Relaxed structures: P3221 SiO2(10-10) on Pnma SrCO3(100)

3 cells of SiO2(10-10) on 2 of SrCO3(100), with [1-210] along [010]; the film is strained by +4.8% and +4.1% in the plane and −2.1% along its normal. The learned potential PET-MAD placed the film on the substrate, for up to three pairs of terminations. DFT then relaxed up to 6 Å on each side of the interface, with the rest of the substrate held and the rest of the film rigid, and the same atoms of each slab alone.

The interface (28 C, 174 O, 45 Si and 28 Sr atoms), relaxed in r2SCAN+rVV10:
275
Lattice="5.1074 0 0 0 16.8135 0 0 0 56" pbc="T T F"
O 1.284 0.847 7.402
C 1.281 2.13 7.405
O 0.17 2.785 7.443
O 1.284 9.254 7.402
C 1.281 10.537 7.405
O 0.17 11.192 7.443
O 2.39 2.788 7.47
O 2.39 11.195 7.47
Sr 3.832 0.879 8.244
Sr 3.832 9.286 8.244
Sr 1.275 4.828 8.416
Sr 1.275 13.234 8.416
O 2.715 6.925 9.114
O 4.944 6.925 9.119
O 2.715 15.332 9.114
O 4.944 15.332 9.119
O 3.829 4.999 9.202
C 3.829 6.287 9.168
O 3.829 13.406 9.202
C 3.829 14.694 9.168
O 0.165 1.539 10.322
O 2.392 1.537 10.33
C 1.279 2.176 10.337
O 0.165 9.946 10.322
O 2.392 9.944 10.33
C 1.279 10.582 10.337
O 1.28 3.463 10.44
O 1.28 11.87 10.44
Sr 1.278 7.726 11.159
Sr 1.278 16.133 11.159
Sr 3.831 3.511 11.307
Sr 3.831 11.918 11.307
O 3.831 7.677 12.102
O 3.831 16.083 12.102
O 2.716 5.749 12.172
O 4.945 5.747 12.175
C 3.831 6.395 12.171
O 2.716 14.155 12.172
O 4.945 14.154 12.175
C 3.831 14.802 12.171
O 1.277 0.739 13.314
C 1.277 2.027 13.252
O 0.158 2.678 13.253
O 2.395 2.678 13.253
O 1.277 9.145 13.314
C 1.277 10.434 13.252
O 0.158 11.084 13.253
O 2.395 11.084 13.253
Sr 3.831 0.703 14.246
Sr 1.277 4.907 14.165
Sr 3.831 9.11 14.246
Sr 1.277 13.314 14.165
O 3.831 4.942 15.096
O 3.831 13.349 15.096
C 3.831 6.231 15.159
O 2.712 6.881 15.157
O 4.949 6.881 15.157
C 3.831 14.638 15.159
O 2.712 15.288 15.157
O 4.949 15.288 15.157
O 0.158 1.526 16.21
O 2.395 1.526 16.21
C 1.277 2.176 16.209
O 0.158 9.933 16.21
O 2.395 9.933 16.21
C 1.277 10.583 16.209
O 1.277 3.465 16.271
O 1.277 11.872 16.271
Sr 1.277 7.703 17.122
Sr 1.277 16.11 17.122
Sr 3.831 3.5 17.203
Sr 3.831 11.907 17.203
O 2.712 5.729 18.114
O 4.949 5.729 18.114
C 3.831 6.379 18.116
O 3.831 7.668 18.053
O 2.712 14.136 18.114
O 4.949 14.136 18.114
C 3.831 14.786 18.116
O 3.831 16.075 18.053
O 1.277 0.739 19.228
C 1.277 2.027 19.166
O 0.158 2.678 19.167
O 2.395 2.678 19.167
O 1.277 9.145 19.228
C 1.277 10.434 19.166
O 0.158 11.084 19.167
O 2.395 11.084 19.167
Sr 1.277 4.907 20.079
Sr 1.277 13.314 20.079
Sr 3.831 0.703 20.16
Sr 3.831 9.11 20.16
O 3.831 4.942 21.011
O 3.831 13.349 21.011
C 3.831 6.231 21.073
O 2.712 6.881 21.072
O 4.949 6.881 21.072
C 3.831 14.638 21.073
O 2.712 15.288 21.072
O 4.949 15.288 21.072
O 0.165 9.927 22.094
C 1.271 10.583 22.122
O 0.152 1.473 22.167
O 2.382 1.463 22.184
C 1.269 2.115 22.152
O 1.276 3.402 22.165
O 2.393 9.942 22.167
O 1.267 11.865 22.167
Sr 1.288 7.729 23.038
Sr 3.817 3.495 23.096
Sr 3.822 11.905 23.096
Sr 1.285 16.016 23.126
O 4.948 5.746 23.875
O 2.724 5.784 23.891
O 2.745 14.064 23.862
C 3.848 6.405 23.976
O 3.873 15.98 24.032
O 3.871 7.69 24.083
C 3.836 14.682 24.087
O 4.926 14.02 24.304
O 0.237 10.997 24.947
C 1.264 2.003 25.138
O 0.142 2.622 25.059
O 2.38 2.638 25.1
O 1.497 9.182 25.209
C 1.399 10.456 25.155
O 1.27 0.717 25.304
O 2.421 11.215 25.365
Sr 1.238 4.956 25.857
Sr 3.827 0.639 25.997
Sr 4.02 9.227 26.153
O 3.674 5.346 26.542
Sr 0.637 12.899 26.529
O 2.125 15.064 26.491
O 5.096 7.038 26.885
O 4.298 14.995 27.01
C 4.021 6.407 27.077
C 3.111 14.598 27.064
O 3.07 7.042 27.85
O 0.755 4.157 27.907
O 0.2 10.67 27.876
O 2.902 13.46 27.882
O 4.368 0.314 28.69
O 2.674 2.681 28.933
O 1.978 9.01 28.993
O 0.952 14.576 29.102
Si 1.24 3.555 29.243
Si 0.546 9.79 29.157
Si 3.104 7.897 29.269
O 4.521 8.634 29.442
Si 2.429 13.909 29.436
Si 3.835 1.722 29.544
Si 4.942 15.762 29.526
O 0.106 2.484 29.82
O 3.563 14.969 29.918
O 2.461 12.577 30.333
O 1.373 4.676 30.465
O 2.812 6.902 30.497
O 0.704 10.617 30.563
O 0.693 16.38 30.738
O 3.059 1.051 30.782
Si 1.85 5.929 31.38
Si 1.623 11.626 31.409
Si 1.77 0.468 31.54
O 0.745 6.963 32.056
O 0.669 12.736 32.093
O 0.86 1.616 32.159
O 2.533 10.804 32.498
O 2.678 5.239 32.597
O 2.53 16.382 32.614
O 3.887 2.945 33.224
O 3.929 8.586 33.189
O 3.892 14.176 33.214
Si 0.244 7.782 33.39
Si 0.217 2.245 33.475
Si 0.211 13.443 33.462
Si 2.769 4.039 33.685
Si 2.769 9.644 33.685
Si 2.769 15.248 33.685
O 1.328 3.318 33.913
O 1.328 8.923 33.913
O 1.328 14.527 33.913
O 0.071 1.021 34.521
O 0.071 6.626 34.521
O 0.071 12.23 34.521
O 3.281 4.744 35.048
O 3.281 10.348 35.048
O 3.281 15.953 35.048
Si 4.224 0.327 35.627
Si 4.224 5.932 35.627
Si 4.224 11.536 35.627
O 3.284 1.515 36.215
O 3.284 7.119 36.215
O 3.284 12.724 36.215
O 0.069 5.241 36.737
O 0.069 10.845 36.737
O 0.069 16.45 36.737
O 1.328 2.945 37.351
O 1.328 8.549 37.351
O 1.328 14.153 37.351
Si 2.77 2.224 37.576
Si 2.77 7.829 37.576
Si 2.77 13.433 37.576
Si 0.215 4.039 37.82
Si 0.215 9.644 37.82
Si 0.215 15.248 37.82
O 3.881 3.318 38.048
O 3.881 8.923 38.048
O 3.881 14.527 38.048
O 2.625 1.021 38.655
O 2.625 6.626 38.655
O 2.625 12.23 38.655
O 0.727 4.744 39.183
O 0.727 10.348 39.183
O 0.727 15.953 39.183
Si 1.671 0.327 39.762
Si 1.671 5.932 39.762
Si 1.671 11.536 39.762
O 0.731 1.515 40.35
O 0.731 7.119 40.35
O 0.731 12.724 40.35
O 2.623 5.241 40.871
O 2.623 10.845 40.871
O 2.623 16.45 40.871
O 3.882 2.945 41.486
O 3.882 8.549 41.486
O 3.882 14.153 41.486
Si 0.216 2.224 41.711
Si 0.216 7.829 41.711
Si 0.216 13.433 41.711
Si 2.769 4.039 41.955
Si 2.769 9.644 41.955
Si 2.769 15.248 41.955
O 1.328 3.318 42.182
O 1.328 8.923 42.182
O 1.328 14.527 42.182
O 0.071 1.021 42.79
O 0.071 6.626 42.79
O 0.071 12.23 42.79
O 3.286 4.753 43.314
O 3.286 10.357 43.314
O 3.286 15.962 43.314
Si 4.209 0.347 43.895
Si 4.209 5.951 43.895
Si 4.209 11.556 43.895
O 3.264 1.525 44.479
O 3.264 7.13 44.479
O 3.264 12.734 44.479
O 0.041 5.306 45.043
O 0.041 10.911 45.043
O 0.041 16.515 45.043
O 1.412 3.088 45.549
O 1.412 8.693 45.549
O 1.412 14.297 45.549
Si 2.796 2.291 45.824
Si 2.796 7.896 45.824
Si 2.796 13.5 45.824
Si 0.255 4.081 46.094
Si 0.255 9.685 46.094
Si 0.255 15.29 46.094
O 3.967 3.296 46.295
O 3.967 8.9 46.295
O 3.967 14.505 46.295
O 2.482 1.123 46.921
O 2.482 6.728 46.921
O 2.482 12.332 46.921
O 0.767 4.812 47.454
O 0.767 10.416 47.454
O 0.767 16.021 47.454
Si 1.149 0.741 47.746
Si 1.149 6.346 47.746
Si 1.149 11.95 47.746
O 0.345 1.716 48.575
O 0.345 7.321 48.575
O 0.345 12.925 48.575

The strained slab of P3221 SiO2(10-10) alone (90 O and 45 Si atoms), relaxed in r2SCAN+rVV10:
135
Lattice="5.1074 0 0 0 16.8135 0 0 0 34.56" pbc="T T F"
O 0.763 4.654 7.059
O 0.055 11.027 7.374
O 4.332 0.256 7.701
O 2.466 2.658 7.904
O 0.999 14.668 7.95
O 1.656 8.8 7.977
Si 1.096 3.665 8.169
Si 0.377 9.864 8.306
Si 3.684 1.738 8.405
Si 4.927 15.805 8.495
Si 2.868 8.077 8.636
O 4.283 8.719 8.635
O 5.042 2.532 8.66
Si 2.259 13.992 8.656
O 3.626 14.777 8.737
O 2.326 12.577 9.348
O 2.703 6.763 9.468
O 2.973 0.966 9.676
O 1.264 4.5 9.679
O 0.828 10.331 9.849
O 0.666 16.216 9.813
Si 1.743 5.809 10.437
Si 1.733 0.44 10.525
Si 1.593 11.566 10.502
O 0.804 1.575 11.146
O 0.715 6.957 11.076
O 0.632 12.711 11.121
O 2.598 10.88 11.595
O 2.525 16.365 11.612
O 2.663 5.277 11.669
O 3.878 2.941 12.248
O 3.915 8.584 12.195
O 3.881 14.171 12.23
Si 0.232 7.775 12.41
Si 0.211 2.239 12.477
Si 0.199 13.442 12.493
Si 2.762 4.037 12.709
Si 2.762 9.642 12.709
Si 2.762 15.246 12.709
O 1.321 3.316 12.937
O 1.321 8.921 12.937
O 1.321 14.525 12.937
O 0.065 1.019 13.544
O 0.065 6.624 13.544
O 0.065 12.228 13.544
O 3.275 4.742 14.072
O 3.275 10.346 14.072
O 3.275 15.951 14.072
Si 4.218 0.325 14.651
Si 4.218 5.93 14.651
Si 4.218 11.534 14.651
O 3.278 1.512 15.239
O 3.278 7.117 15.239
O 3.278 12.722 15.239
O 0.063 5.238 15.76
O 0.063 10.843 15.76
O 0.063 16.447 15.76
O 1.322 2.942 16.375
O 1.322 8.547 16.375
O 1.322 14.151 16.375
Si 2.764 2.222 16.6
Si 2.764 7.826 16.6
Si 2.764 13.431 16.6
Si 0.209 4.037 16.843
Si 0.209 9.642 16.843
Si 0.209 15.246 16.843
O 3.875 3.316 17.071
O 3.875 8.921 17.071
O 3.875 14.525 17.071
O 2.619 1.019 17.679
O 2.619 6.624 17.679
O 2.619 12.228 17.679
O 0.721 4.742 18.206
O 0.721 10.346 18.206
O 0.721 15.951 18.206
Si 1.664 0.325 18.786
Si 1.664 5.93 18.786
Si 1.664 11.534 18.786
O 0.724 1.512 19.373
O 0.724 7.117 19.373
O 0.724 12.722 19.373
O 2.616 5.238 19.895
O 2.616 10.843 19.895
O 2.616 16.447 19.895
O 3.875 2.942 20.51
O 3.875 8.547 20.51
O 3.875 14.151 20.51
Si 0.21 2.222 20.734
Si 0.21 7.826 20.734
Si 0.21 13.431 20.734
Si 2.762 4.037 20.978
Si 2.762 9.642 20.978
Si 2.762 15.246 20.978
O 1.321 3.316 21.206
O 1.321 8.921 21.206
O 1.321 14.525 21.206
O 0.065 1.019 21.814
O 0.065 6.624 21.814
O 0.065 12.228 21.814
O 3.28 4.751 22.338
O 3.28 10.355 22.338
O 3.28 15.96 22.338
Si 4.202 0.345 22.919
Si 4.202 5.949 22.919
Si 4.202 11.554 22.919
O 3.257 1.523 23.503
O 3.257 7.128 23.503
O 3.257 12.732 23.503
O 0.034 5.304 24.067
O 0.034 10.908 24.067
O 0.034 16.513 24.067
O 1.405 3.086 24.573
O 1.405 8.691 24.573
O 1.405 14.295 24.573
Si 2.79 2.289 24.848
Si 2.79 7.893 24.848
Si 2.79 13.498 24.848
Si 0.249 4.078 25.118
Si 0.249 9.683 25.118
Si 0.249 15.287 25.118
O 3.961 3.293 25.319
O 3.961 8.898 25.319
O 3.961 14.503 25.319
O 2.476 1.121 25.944
O 2.476 6.726 25.944
O 2.476 12.33 25.944
O 0.761 4.809 26.478
O 0.761 10.414 26.478
O 0.761 16.018 26.478
Si 1.143 0.739 26.769
Si 1.143 6.343 26.769
Si 1.143 11.948 26.769
O 0.339 1.714 27.599
O 0.339 7.318 27.599
O 0.339 12.923 27.599

The interface (28 C, 174 O, 45 Si and 28 Sr atoms), relaxed in r2SCAN+rVV10:
275
Lattice="5.1074 0 0 0 16.8135 0 0 0 56" pbc="T T F"
O 1.284 0.847 7.479
C 1.281 2.13 7.482
O 0.17 2.785 7.52
O 2.39 2.788 7.547
O 1.284 9.254 7.479
C 1.281 10.537 7.482
O 0.17 11.192 7.52
O 2.39 11.195 7.547
Sr 3.832 0.879 8.321
Sr 3.832 9.286 8.321
Sr 1.275 4.828 8.493
Sr 1.275 13.234 8.493
C 3.829 6.287 9.245
O 2.715 6.925 9.191
O 4.944 6.925 9.196
C 3.829 14.694 9.245
O 2.715 15.332 9.191
O 4.944 15.332 9.196
O 3.829 4.999 9.279
O 3.829 13.406 9.279
O 0.165 1.539 10.398
O 2.392 1.537 10.407
C 1.279 2.176 10.414
O 0.165 9.946 10.398
O 2.392 9.944 10.407
C 1.279 10.582 10.414
O 1.28 3.463 10.517
O 1.28 11.87 10.517
Sr 1.278 7.726 11.236
Sr 1.278 16.133 11.236
Sr 3.831 3.511 11.384
Sr 3.831 11.918 11.384
O 2.716 5.749 12.249
C 3.831 6.395 12.248
O 3.831 7.677 12.179
O 2.716 14.155 12.249
C 3.831 14.802 12.248
O 3.831 16.083 12.179
O 4.945 5.747 12.252
O 4.945 14.154 12.252
C 1.277 2.027 13.329
O 0.158 2.678 13.33
O 2.395 2.678 13.33
C 1.277 10.434 13.329
O 0.158 11.084 13.33
O 2.395 11.084 13.33
O 1.277 0.739 13.391
O 1.277 9.145 13.391
Sr 1.277 4.907 14.242
Sr 1.277 13.314 14.242
Sr 3.831 0.703 14.323
Sr 3.831 9.11 14.323
O 3.831 4.942 15.173
C 3.831 6.231 15.235
O 2.712 6.881 15.234
O 4.949 6.881 15.234
O 3.831 13.349 15.173
C 3.831 14.638 15.235
O 2.712 15.288 15.234
O 4.949 15.288 15.234
O 0.158 1.526 16.287
O 2.395 1.526 16.287
C 1.277 2.176 16.286
O 1.277 3.465 16.348
O 0.158 9.933 16.287
O 2.395 9.933 16.287
C 1.277 10.583 16.286
O 1.277 11.872 16.348
Sr 1.277 7.703 17.199
Sr 1.277 16.11 17.199
Sr 3.831 3.5 17.28
Sr 3.831 11.907 17.28
O 3.831 7.668 18.131
O 3.831 16.075 18.131
O 2.712 5.729 18.191
O 4.949 5.729 18.191
C 3.831 6.379 18.193
O 2.712 14.136 18.191
O 4.949 14.136 18.191
C 3.831 14.786 18.193
C 1.277 2.027 19.243
O 0.158 2.678 19.244
O 2.395 2.678 19.244
C 1.277 10.434 19.243
O 0.158 11.084 19.244
O 2.395 11.084 19.244
O 1.277 0.739 19.305
O 1.277 9.145 19.305
Sr 3.831 0.703 20.237
Sr 1.277 4.907 20.156
Sr 3.831 9.11 20.237
Sr 1.277 13.314 20.156
O 3.831 4.942 21.088
C 3.831 6.231 21.15
O 2.712 6.881 21.148
O 4.949 6.881 21.148
O 3.831 13.349 21.088
C 3.831 14.638 21.15
O 2.712 15.288 21.148
O 4.949 15.288 21.148
O 0.168 1.55 22.224
O 2.4 1.558 22.229
C 1.28 2.201 22.245
O 0.146 9.903 22.233
O 2.371 9.895 22.158
C 1.265 10.546 22.172
O 1.263 11.831 22.186
O 1.279 3.483 22.345
Sr 3.815 11.878 23.096
Sr 1.322 16.125 23.088
Sr 1.214 7.68 23.175
Sr 3.831 3.511 23.3
O 4.993 14.096 23.956
C 3.897 14.76 24.048
O 3.91 16.045 24.004
O 4.848 5.75 24.089
O 3.728 7.69 24.114
O 2.775 14.129 24.109
O 2.623 5.754 24.238
C 3.739 6.4 24.17
O 2.278 11.071 24.893
C 1.171 10.465 25.116
O 1.4 0.68 25.2
O 0.061 11.133 25.167
C 1.389 1.962 25.292
O 0.26 2.595 25.291
O 1.159 9.2 25.328
O 2.494 2.608 25.436
Sr 1.268 13.288 25.925
Sr 4.05 0.483 26.172
Sr 3.694 9.289 26.178
Sr 1.183 4.875 26.257
O 4.911 7.09 26.687
O 4.844 14.958 26.801
O 3.734 5.2 26.947
C 3.915 6.43 27.065
O 2.662 15.137 27.123
C 3.772 14.584 27.348
O 2.89 7.207 27.57
O 2.014 11.71 27.64
O 0.65 0.586 28.1
O 3.857 13.533 28.172
O 1.127 5.425 28.617
Si 2.57 12.617 28.79
Si 2.012 6.666 28.928
Si 1.608 1.14 29.149
O 1.323 8.093 29.356
O 1.486 13.696 29.395
O 1.504 2.684 29.508
O 2.892 0.405 29.764
O 3.199 6.325 30.014
O 3.293 11.859 30.017
O 4.653 9.668 30.534
O 4.718 15.338 30.474
O 4.512 4.04 30.641
Si 0.912 8.819 30.735
Si 0.933 14.387 30.731
Si 0.87 3.409 30.841
Si 3.436 16.202 30.973
Si 3.396 5.144 31.086
Si 3.466 10.643 31.053
O 2.092 9.816 31.233
O 2.13 15.329 31.346
O 1.985 4.404 31.422
O 0.703 2.088 31.811
O 0.686 7.651 31.833
O 0.581 13.223 31.785
O 3.902 0.295 32.229
O 3.889 5.831 32.457
O 3.869 11.352 32.458
Si 4.85 1.419 32.936
Si 4.843 7.026 32.97
Si 4.8 12.576 32.967
O 3.912 2.59 33.541
O 3.923 8.231 33.538
O 3.901 13.803 33.541
O 0.698 0.728 34.061
O 0.698 6.333 34.061
O 0.698 11.937 34.061
O 1.957 4.037 34.675
O 1.957 9.641 34.675
O 1.957 15.246 34.675
Si 3.399 3.317 34.9
Si 3.399 8.921 34.9
Si 3.399 14.525 34.9
Si 0.844 5.131 35.144
Si 0.844 10.736 35.144
Si 0.844 16.34 35.144
O 4.51 4.411 35.372
O 4.51 10.015 35.372
O 4.51 15.62 35.372
O 3.254 2.114 35.98
O 3.254 7.718 35.98
O 3.254 13.323 35.98
O 1.356 0.232 36.507
O 1.356 5.836 36.507
O 1.356 11.441 36.507
Si 2.299 1.42 37.086
Si 2.299 7.024 37.086
Si 2.299 12.629 37.086
O 1.359 2.607 37.674
O 1.359 8.212 37.674
O 1.359 13.816 37.674
O 3.251 0.728 38.196
O 3.251 6.333 38.196
O 3.251 11.937 38.196
O 4.51 4.037 38.81
O 4.51 9.641 38.81
O 4.51 15.246 38.81
Si 0.845 3.317 39.035
Si 0.845 8.921 39.035
Si 0.845 14.525 39.035
Si 3.397 5.131 39.279
Si 3.397 10.736 39.279
Si 3.397 16.34 39.279
O 1.956 4.411 39.507
O 1.956 10.015 39.507
O 1.956 15.62 39.507
O 0.7 2.114 40.114
O 0.7 7.718 40.114
O 0.7 13.323 40.114
O 3.91 0.232 40.641
O 3.91 5.836 40.641
O 3.91 11.441 40.641
Si 4.853 1.42 41.221
Si 4.853 7.024 41.221
Si 4.853 12.629 41.221
O 3.913 2.607 41.808
O 3.913 8.212 41.808
O 3.913 13.816 41.808
O 0.698 0.728 42.33
O 0.698 6.333 42.33
O 0.698 11.937 42.33
O 1.957 4.037 42.945
O 1.957 9.641 42.945
O 1.957 15.246 42.945
Si 3.399 3.317 43.169
Si 3.399 8.921 43.169
Si 3.399 14.525 43.169
Si 0.846 5.134 43.409
Si 0.846 10.739 43.409
Si 0.846 16.343 43.409
O 4.521 4.397 43.653
O 4.521 10.002 43.653
O 4.521 15.607 43.653
O 3.239 2.134 44.271
O 3.239 7.739 44.271
O 3.239 13.343 44.271
O 1.349 0.259 44.764
O 1.349 5.863 44.764
O 1.349 11.467 44.764
Si 2.245 1.466 45.362
Si 2.245 7.071 45.362
Si 2.245 12.675 45.362
O 1.379 2.649 45.993
O 1.379 8.254 45.993
O 1.379 13.858 45.993
O 3.226 0.726 46.464
O 3.226 6.33 46.464
O 3.226 11.935 46.464
O 4.924 4.401 47.124
O 4.924 10.006 47.124
O 4.924 15.61 47.124
Si 3.476 4.962 47.202
Si 3.476 10.566 47.202
Si 3.476 16.171 47.202
Si 0.946 3.186 47.508
Si 0.946 8.791 47.508
Si 0.946 14.395 47.508
O 2.29 4.181 47.848
O 2.29 9.786 47.848
O 2.29 15.391 47.848
O 0.504 2.134 48.515
O 0.504 7.739 48.515
O 0.504 13.343 48.515

The strained slab of P3221 SiO2(10-10) alone (90 O and 45 Si atoms), relaxed in r2SCAN+rVV10:
135
Lattice="5.1074 0 0 0 16.8135 0 0 0 33.6" pbc="T T F"
O 0.829 5.551 6.955
O 0.829 11.156 6.955
O 0.829 16.76 6.955
Si 1.712 0.988 7.606
Si 1.712 6.592 7.606
Si 1.712 12.197 7.606
O 1.381 2.55 7.797
O 1.381 8.154 7.797
O 1.381 13.758 7.797
O 3.096 0.626 8.351
O 3.096 6.23 8.351
O 3.096 11.835 8.351
O 4.532 4.013 8.993
O 4.532 9.617 8.993
O 4.532 15.222 8.993
Si 0.849 3.278 9.152
Si 0.849 8.883 9.152
Si 0.849 14.488 9.152
Si 3.389 5.053 9.445
Si 3.389 10.657 9.445
Si 3.389 16.262 9.445
O 1.988 4.28 9.723
O 1.988 9.885 9.723
O 1.988 15.489 9.723
O 0.655 2.023 10.185
O 0.655 7.627 10.185
O 0.655 13.232 10.185
O 3.867 0.213 10.789
O 3.867 5.817 10.789
O 3.867 11.422 10.789
Si 4.825 1.395 11.346
Si 4.825 6.999 11.346
Si 4.825 12.604 11.346
O 3.914 2.603 11.931
O 3.914 8.208 11.931
O 3.914 13.812 11.931
O 0.689 0.721 12.453
O 0.689 6.326 12.453
O 0.689 11.93 12.453
O 1.948 4.03 13.067
O 1.948 9.634 13.067
O 1.948 15.239 13.067
Si 3.391 3.31 13.292
Si 3.391 8.914 13.292
Si 3.391 14.518 13.292
Si 0.835 5.125 13.536
Si 0.835 10.729 13.536
Si 0.835 16.334 13.536
O 4.502 4.404 13.764
O 4.502 10.008 13.764
O 4.502 15.613 13.764
O 3.246 2.107 14.372
O 3.246 7.711 14.372
O 3.246 13.316 14.372
O 1.348 0.225 14.899
O 1.348 5.829 14.899
O 1.348 11.434 14.899
Si 2.291 1.413 15.479
Si 2.291 7.017 15.479
Si 2.291 12.622 15.479
O 1.351 2.6 16.066
O 1.351 8.205 16.066
O 1.351 13.809 16.066
O 3.243 0.721 16.588
O 3.243 6.326 16.588
O 3.243 11.93 16.588
O 4.502 4.03 17.202
O 4.502 9.634 17.202
O 4.502 15.239 17.202
Si 0.837 3.31 17.427
Si 0.837 8.914 17.427
Si 0.837 14.518 17.427
Si 3.389 5.125 17.671
Si 3.389 10.729 17.671
Si 3.389 16.334 17.671
O 1.948 4.404 17.899
O 1.948 10.008 17.899
O 1.948 15.613 17.899
O 0.692 2.107 18.506
O 0.692 7.711 18.506
O 0.692 13.316 18.506
O 3.901 0.225 19.034
O 3.901 5.829 19.034
O 3.901 11.434 19.034
Si 4.845 1.413 19.613
Si 4.845 7.017 19.613
Si 4.845 12.622 19.613
O 3.905 2.6 20.201
O 3.905 8.205 20.201
O 3.905 13.809 20.201
O 0.689 0.721 20.722
O 0.689 6.326 20.722
O 0.689 11.93 20.722
O 1.948 4.03 21.337
O 1.948 9.634 21.337
O 1.948 15.239 21.337
Si 3.391 3.31 21.562
Si 3.391 8.914 21.562
Si 3.391 14.518 21.562
Si 0.838 5.128 21.801
Si 0.838 10.732 21.801
Si 0.838 16.337 21.801
O 4.513 4.391 22.046
O 4.513 9.995 22.046
O 4.513 15.6 22.046
O 3.231 2.127 22.663
O 3.231 7.732 22.663
O 3.231 13.336 22.663
O 1.34 0.252 23.156
O 1.34 5.856 23.156
O 1.34 11.461 23.156
Si 2.237 1.459 23.754
Si 2.237 7.064 23.754
Si 2.237 12.668 23.754
O 1.371 2.642 24.385
O 1.371 8.247 24.385
O 1.371 13.851 24.385
O 3.218 0.719 24.856
O 3.218 6.323 24.856
O 3.218 11.928 24.856
O 4.916 4.394 25.516
O 4.916 9.999 25.516
O 4.916 15.603 25.516
Si 3.468 4.955 25.595
Si 3.468 10.56 25.595
Si 3.468 16.164 25.595
Si 0.938 3.179 25.9
Si 0.938 8.784 25.9
Si 0.938 14.389 25.9
O 2.282 4.175 26.241
O 2.282 9.779 26.241
O 2.282 15.384 26.241
O 0.496 2.127 26.908
O 0.496 7.732 26.908
O 0.496 13.336 26.908
